Relaxed crystal structures

CaPbBr4 (C2/m), relaxed in r2SCAN+rVV10:
{"group": "C2/m", "cell": {"a": 14.532, "b": 4.293, "c": 7.539, "beta": 120.66}, "sites": [["Ca", "2a", 0, 0, 0], ["Pb", "2d", 0, 0.5, 0.5], ["Br", "4i", 0.1301, 0, 0.8106], ["Br", "4i", 0.3736, 0, 0.7198]]}

BaPbF4 (P4/nmm), relaxed in r2SCAN+rVV10:
{"group": "P4/nmm", "origin": 2, "cell": {"a": 4.52, "c": 9.959}, "sites": [["Ba", "2c", 0.25, 0.25, 0.3683], ["Pb", "2c", 0.25, 0.25, 0.8914], ["F", "2c", 0.25, 0.25, 0.6747], ["F", "2b", 0.75, 0.25, 0.5], ["F", "4f", 0.75, 0.25, 0.1727]]}

BeSnF4 (P21/m), relaxed in r2SCAN+rVV10:
{"group": "P2_1/m", "cell": {"a": 5.057, "b": 6.857, "c": 4.805, "beta": 94.58}, "sites": [["Sn", "2e", 0.1255, 0.25, 0.2281], ["Be", "2e", 0.5965, 0.25, 0.7317], ["F", "2e", 0.3157, 0.25, 0.8493], ["F", "2e", 0.5338, 0.25, 0.4089], ["F", "4f", 0.7628, 0.0709, 0.8298]]}

PbBeF4 (P21/m), relaxed in r2SCAN+rVV10:
{"group": "P2_1/m", "cell": {"a": 4.908, "b": 7.274, "c": 4.715, "beta": 95.2}, "sites": [["Pb", "2e", 0.1086, 0.25, 0.1968], ["Be", "2e", 0.6196, 0.25, 0.6927], ["F", "2e", 0.3177, 0.25, 0.7623], ["F", "2e", 0.613, 0.25, 0.3647], ["F", "4f", 0.7825, 0.0818, 0.8217]]}

BeGeF4 (P21/m), relaxed in r2SCAN+rVV10:
{"group": "P2_1/m", "cell": {"a": 5.002, "b": 6.652, "c": 4.647, "beta": 92.43}, "sites": [["Ge", "2e", 0.1588, 0.25, 0.2261], ["Be", "2e", 0.6017, 0.25, 0.7222], ["F", "2e", 0.3159, 0.25, 0.8589], ["F", "2e", 0.5238, 0.25, 0.3892], ["F", "4f", 0.7628, 0.0636, 0.8077]]}

BeGeF4 (P21), relaxed in r2SCAN+rVV10:
{"group": "P2_1", "cell": {"a": 4.895, "b": 4.502, "c": 7.632, "beta": 111.83}, "sites": [["Be", "2a", 0.0127, 0.3, 0.1154], ["Ge", "2a", 0.645, -0.0475, 0.3407], ["F", "2a", 1.0134, 0.1345, 0.9357], ["F", "2a", 0.2982, 0.2314, 0.2836], ["F", "2a", 0.7396, 0.2036, 0.1574], ["F", "2a", 0.8334, 0.2184, 0.5218]]}

PbBeF4 (P4/n), relaxed in r2SCAN+rVV10:
{"group": "P4/n", "origin": 2, "cell": {"a": 5.91, "c": 4.159}, "sites": [["Be", "2a", 0.25, 0.75, 0], ["Pb", "2c", 0.25, 0.25, 0.5715], ["F", "8g", 0.3567, 0.567, 0.2212]]}

BeGeF4 (P4/n), relaxed in r2SCAN+rVV10:
{"group": "P4/n", "origin": 2, "cell": {"a": 5.808, "c": 4.246}, "sites": [["Be", "2a", 0.25, 0.75, 0], ["Ge", "2c", 0.25, 0.25, 0.4367], ["F", "8g", 0.3294, 0.5479, 0.2139]]}

BeSnF4 (P21/m), relaxed in rev-vdW-DF2:
{"group": "P2_1/m", "cell": {"a": 5.084, "b": 7.062, "c": 4.855, "beta": 95.29}, "sites": [["Sn", "2e", 0.1309, 0.25, 0.2119], ["Be", "2e", 0.6055, 0.25, 0.7214], ["F", "2e", 0.3206, 0.25, 0.8288], ["F", "2e", 0.5528, 0.25, 0.3977], ["F", "4f", 0.7715, 0.0744, 0.8275]]}

BeSnF4 (P4/n), relaxed in rev-vdW-DF2:
{"group": "P4/n", "origin": 2, "cell": {"a": 6.019, "c": 4.372}, "sites": [["Be", "2a", 0.25, 0.75, 0], ["Sn", "2c", 0.25, 0.25, 0.4768], ["F", "8g", 0.3422, 0.5606, 0.2127]]}

BeSnF4 (P2/c), relaxed in rev-vdW-DF2:
{"group": "P2/c", "cell": {"a": 5.385, "b": 4.749, "c": 8.746, "beta": 127.52}, "sites": [["Be", "2e", 0, 0.1061, 0.25], ["Sn", "2f", 0.5, 0.5814, 0.25], ["F", "4g", 0.1302, 0.3053, 0.4264], ["F", "4g", 0.2693, 0.0819, 0.7848]]}

BaPbF4 (P4/nmm), relaxed in rev-vdW-DF2:
{"group": "P4/nmm", "origin": 2, "cell": {"a": 4.585, "c": 10.083}, "sites": [["Ba", "2c", 0.25, 0.25, 0.3722], ["Pb", "2c", 0.25, 0.25, 0.8864], ["F", "2c", 0.25, 0.25, 0.6696], ["F", "2b", 0.75, 0.25, 0.5], ["F", "4f", 0.75, 0.25, 0.1745]]}

BeSnF4 (P4/n), relaxed in r2SCAN+rVV10:
{"group": "P4/n", "origin": 2, "cell": {"a": 5.993, "c": 4.236}, "sites": [["Be", "2a", 0.25, 0.75, 0], ["Sn", "2c", 0.25, 0.25, 0.4837], ["F", "8g", 0.3309, 0.5554, 0.214]]}
